Relaxed surfaces of Zn2GeSiP4 (I-4)

Miller indices refer to the conventional cell with roughly a = 5.5 Å, c = 10.7 Å. A slab's termination, or an adsorbate's site, needn't be the most stable one. Unless it was free, the lattice is the bulk crystal's, which may come from another functional.

A (001) slab with P6SiZn3 beyond the crystal's formula (1 Ge, 10 P, 2 Si and 5 Zn atoms), relaxed in r2SCAN+rVV10:
18
Lattice="5.3966 0 0 0 5.3966 0 0 0 27.2033" pbc="T T F"
P 4.896 0.257 8.378
Zn 3.202 1.921 8.835
P 1.021 1.287 9.612
P 3.937 4.062 9.679
Si 5.292 2.745 10.945
Zn 2.43 5.329 10.985
P 3.878 1.437 12.171
P 1.098 4.006 12.333
Zn 5.115 0.013 13.598
Ge 2.538 2.716 13.6
P 1.212 1.308 14.861
P 3.783 4.089 15.03
Zn 5.296 2.65 16.21
Si 2.446 0.082 16.252
P 1.144 4.139 17.54
P 3.923 1.223 17.563
Zn 3.288 3.399 18.364
P 4.939 5.107 18.819

A (001) slab with Ge2P6SiZn beyond the crystal's formula (3 Ge, 10 P, 2 Si and 3 Zn atoms), relaxed in r2SCAN+rVV10:
18
Lattice="5.3966 0 0 0 5.3966 0 0 0 27.2033" pbc="T T F"
Ge 5.042 0.544 8.112
P 3.225 2.386 8.477
P 1.482 1.384 9.643
P 4.227 4.003 9.648
Si 0.223 2.747 10.948
Zn 2.805 5.353 10.985
P 4.267 1.398 12.186
P 1.463 4.005 12.322
Zn 0.117 0.009 13.599
Ge 2.914 2.7 13.599
P 1.581 1.287 14.88
P 4.188 4.09 15.009
Si 2.819 0.022 16.25
Zn 0.239 2.638 16.214
P 4.198 1.293 17.536
P 1.58 4.039 17.57
P 3.204 3.029 18.723
Ge 5.029 4.862 19.084

A (001) slab with Ge2Zn2 beyond the crystal's formula (6 Ge, 16 P, 4 Si and 10 Zn atoms), relaxed in r2SCAN+rVV10:
36
Lattice="7.632 0 0 0 7.632 0 0 0 24.5058" pbc="T T F"
Ge 3.833 0.31 6.606
Zn 3.814 2.696 7.302
Ge 0.083 2.938 7.38
Zn 0.001 0.414 7.584
P 1.947 3.95 8.163
P 2.08 7.554 8.243
P 5.517 0.089 8.315
P 5.748 3.743 8.331
Zn 1.812 1.886 9.578
Si 1.897 5.745 9.57
Zn 5.687 5.749 9.587
Si 5.645 1.907 9.667
P 3.761 1.947 10.906
P 7.506 1.934 10.94
P 3.718 5.725 10.898
P 0.041 5.767 10.873
Zn 3.719 0.019 12.248
Ge 7.609 0.025 12.254
Ge 3.734 3.839 12.252
Zn 7.605 3.863 12.258
P 5.674 7.572 13.545
P 1.874 3.813 13.631
P 5.651 3.858 13.575
P 1.842 0.107 13.657
Si 5.685 5.727 14.838
Zn 5.723 1.895 14.893
Si 1.851 1.978 14.937
Zn 1.852 5.768 14.953
P 7.5 5.593 16.198
P 3.859 5.829 16.192
P 3.66 2.031 16.322
P 0.038 2.159 16.255
Zn 7.184 0.081 16.921
Ge 4.665 0.171 17.122
Zn 4.906 3.89 17.207
Ge 7.289 3.906 17.903

A (110) slab (3 Ge, 12 P, 3 Si and 6 Zn atoms), relaxed in r2SCAN+rVV10 with the first 8 atoms held:
24
Lattice="6.517 0 0 -2.0481 6.1868 0 0 0 23.5566" pbc="T T F"
Zn 3.258 0 10.801
P 3.364 2.354 10.815
Si -1.024 3.093 10.801
P -0.991 5.347 10.786
P 0.033 2.348 12.647
Zn 0 0 12.709
Ge 2.234 3.093 12.709
P 2.25 5.418 12.771
P 3.185 2.321 6.641
P -1.002 5.575 6.906
Si 3 0.335 7.417
Zn 5.178 3.261 7.362
Zn 2.284 3.014 8.782
P 2.26 5.391 8.803
Ge 6.495 0.002 8.876
P 0.038 2.322 8.976
P 3.304 2.247 14.591
Si 1.207 6.179 14.64
Zn -0.985 3.023 14.711
P -0.914 5.399 14.657
Ge 6.284 0.342 16.11
Zn 1.905 3.248 16.14
P 2.184 5.563 16.554
P -0.102 2.403 16.887

A (100) slab (4 Ge, 16 P, 4 Si and 8 Zn atoms), relaxed in r2SCAN+rVV10:
32
Lattice="5.3966 0 0 0 10.5658 0 0 0 24.6667" pbc="T T F"
P 3.685 3.203 6.937
P 1.999 1.66 7.029
Si 0.047 2.503 8.317
Ge 3.131 10.468 8.306
Zn 3.003 4.826 8.446
Zn 4.877 8.651 8.624
P 1.188 3.993 9.573
P 3.944 6.673 9.579
P 1.481 9.344 9.602
P 4.223 1.319 9.774
Zn 2.713 2.689 10.921
Si 2.616 7.943 10.946
Ge 5.349 5.361 10.963
Zn 0.114 10.542 11.102
P 1.308 6.691 12.259
P 3.985 9.219 12.298
P 1.39 1.408 12.408
P 4.11 3.936 12.368
Zn 2.585 5.259 13.565
Ge 2.746 0.078 13.704
Si 0.082 2.66 13.721
Zn 5.382 7.972 13.746
P 3.872 6.602 14.892
P 4.151 1.39 15.087
P 1.217 4.061 15.064
P 1.511 9.276 15.093
Zn 3.218 3.368 16.043
Zn 5.092 10.109 16.221
Ge 4.964 5.185 16.36
Si 2.651 7.786 16.35
P 0.699 6.943 17.638
P 4.41 8.486 17.73

A (102) slab (6 Ge, 24 P, 6 Si and 12 Zn atoms), relaxed in r2SCAN+rVV10 with the first 16 atoms held:
48
Lattice="5.3966 0 0 0 15.104 0 0 0 23.4791" pbc="T T F"
P 1.295 14.988 10.745
Zn 2.698 1.767 10.788
P 1.382 3.714 10.771
Si 2.698 5.543 10.788
P 1.403 7.388 10.792
Ge 2.698 9.319 10.788
P 1.316 11.188 10.846
Zn 2.698 13.095 10.788
P 3.993 5.507 12.633
P 4.014 1.708 12.734
Zn 0 3.615 12.676
Zn 0 7.391 12.676
P 4.081 9.337 12.658
Si 0 11.167 12.676
P 4.102 13.012 12.679
Ge 0 14.943 12.676
P 1.222 7.642 6.713
P 1.094 3.74 6.768
P 1.351 11.221 6.814
P 1.178 14.974 6.974
Zn 2.344 1.904 7.395
Zn 2.278 5.64 7.36
Si 2.301 9.319 7.447
Ge 2.378 13.123 7.526
Ge 0.064 3.704 8.802
Zn 0.051 7.437 8.826
P 4.109 1.785 8.894
P 4.021 5.564 8.939
P 4.011 9.344 8.863
Zn 0.015 11.22 8.858
P 4.146 13.175 8.92
Si 0.001 15.068 8.887
P 1.31 11.16 14.511
P 1.404 3.503 14.57
Ge 2.691 5.408 14.576
P 1.384 7.349 14.592
Zn 2.703 9.275 14.593
P 1.394 14.963 14.576
Si 2.762 1.679 14.659
Zn 2.77 13.051 14.656
Si 5.059 7.351 15.923
Ge 4.996 11.157 16.049
Zn 5.042 3.478 16.066
Zn 4.987 14.864 16.088
P 3.968 5.552 16.53
P 3.75 1.652 16.619
P 4.029 9.155 16.644
P 3.898 12.907 16.799

A (211) slab (5 Ge, 20 P, 5 Si and 10 Zn atoms), relaxed in r2SCAN+rVV10 with the first 14 atoms held:
40
Lattice="6.517 0 0 -0.1864 10.0341 0 0 0 25.3837" pbc="T T F"
P 2.063 2.144 10.735
Si 3.072 7.857 11.087
P 0.943 8.547 11.355
Ge 2.048 4.271 11.676
P 6.363 4.936 12.016
Zn 1.024 0.684 12.264
P 5.34 1.455 12.597
Zn 6.331 7.132 12.852
P 4.111 7.866 13.087
Si 5.307 3.545 13.44
P 3.178 4.235 13.708
Ge 4.096 9.993 14.029
P 2.081 0.624 14.369
Zn 3.072 6.406 14.617
Ge 4.418 3.649 6.997
P 2.075 3.495 7.196
P 0.817 0.157 7.7
P 6.192 6.538 8.098
Zn 2.704 9.604 8.226
Zn 1.671 5.485 8.38
Si 1.021 2.214 8.7
P 5.386 2.829 8.982
Ge -0.091 8.502 9.22
Zn 5.398 5.094 9.803
P 4.259 9.256 9.786
P 3.137 5.773 10.234
Zn 4.286 1.487 10.495
P 0.89 7.206 14.818
Zn 2.127 2.799 15.283
P 6.41 3.569 15.457
Si 0.851 9.174 15.853
P 5.399 0.014 16.126
Ge -0.054 5.74 16.276
Zn 4.892 2.309 16.662
P 4.322 6.422 16.69
Zn 3.758 8.594 17.162
Si 2.912 5.011 17.523
P 2.871 2.868 17.631
P 1.599 8.545 17.957
P 1.191 6.308 18.214

A (101) slab (6 Ge, 24 P, 6 Si and 12 Zn atoms), relaxed in r2SCAN+rVV10 with the first 22 atoms held:
48
Lattice="6.517 0 0 -2.0481 9.8247 0 0 0 29.0012" pbc="T T F"
Zn 4.283 1.016 11.218
Zn 0 5.929 11.218
P 3.225 3.039 11.776
P -1.057 7.951 11.776
Zn 1.024 2.499 12.419
Zn 3.258 7.411 12.419
P -0.033 4.498 13.081
P 2.202 9.41 13.081
Ge 4.283 3.981 13.621
Ge 0 8.893 13.621
P 0.919 1.005 14.238
P 3.153 5.917 14.238
Si 5.307 0.551 14.822
Si 1.024 5.463 14.822
P 4.267 2.469 15.387
P -0.015 7.381 15.387
Zn 2.048 2.033 16.024
Zn 4.283 6.945 16.024
P 0.991 4.055 16.582
P 3.225 8.968 16.582
Zn 5.307 3.515 17.225
Zn 1.024 8.427 17.225
P 5.806 1.229 7.286
Zn 3.655 1.73 8.023
P 4.286 9.022 8.093
P 2.272 3.571 8.156
Ge 0.122 2.854 8.865
Ge 2.472 8.127 9.241
P 5.488 4.892 9.26
P 0.993 9.808 9.433
Si 3.414 4.379 9.922
Si -1.107 9.428 10.085
P 2.277 6.294 10.551
P -0.016 1.487 10.714
P 4.256 5.499 17.799
P 2.017 0.628 17.93
Ge 2.109 4.966 18.446
Ge 6.337 0.069 18.451
P 0.908 6.894 19.013
P 5.145 2.024 19.107
Si -1.13 6.097 19.65
Si 2.979 1.634 19.732
Zn -0.25 3.76 20.234
P 4.261 8.113 20.184
P 2.103 3.646 20.353
Zn 1.946 8.336 20.508
Zn -0.715 9.299 21.278
P 3.273 0.436 21.634

A (110) slab (6 Ge, 24 P, 6 Si and 12 Zn atoms), relaxed in r2SCAN+rVV10:
48
Lattice="7.632 0 0 0 10.5658 0 0 0 25.5117" pbc="T T F"
P 1.892 6.744 6.63
P 5.663 6.734 7.024
Ge 3.66 5.739 7.412
Zn 0.06 5.665 7.453
P 7.568 9.285 8.619
P 3.788 3.824 8.779
Zn 1.892 7.984 8.794
P 3.91 9.269 8.806
Si 5.79 8.015 8.897
P 0.075 3.881 8.972
Zn 5.733 2.734 9.391
Si 1.961 2.816 9.398
P 5.699 6.593 10.729
Zn 7.615 10.308 10.673
P 1.903 1.178 10.816
P 1.891 6.559 10.797
Ge 3.832 10.394 10.786
Zn 3.823 5.21 10.876
Ge 7.585 5.269 10.938
P 5.731 1.158 11.027
Si 1.919 7.795 12.679
Zn 5.741 7.837 12.713
P 0.084 9.118 12.728
P 3.751 9.105 12.747
Si 5.713 2.512 12.833
Zn 1.891 2.554 12.798
P 3.881 3.822 12.765
P 7.548 3.835 12.783
P 1.901 6.441 14.484
Zn 3.809 10.493 14.636
Ge 0.047 10.552 14.574
P 5.741 1.276 14.715
Ge 3.8 5.111 14.725
P 5.729 6.461 14.696
P 1.933 1.311 14.783
Zn 0.017 5.025 14.839
Zn 1.899 8.017 16.12
Si 5.671 8.099 16.114
P 7.557 9.164 16.54
Si 1.842 2.732 16.614
Zn 5.74 2.701 16.717
P 3.722 3.986 16.705
P 3.844 9.107 16.732
P 0.064 4.002 16.893
Zn 7.572 0.382 18.059
Ge 3.972 0.456 18.1
P 1.969 1.451 18.488
P 5.74 1.461 18.881
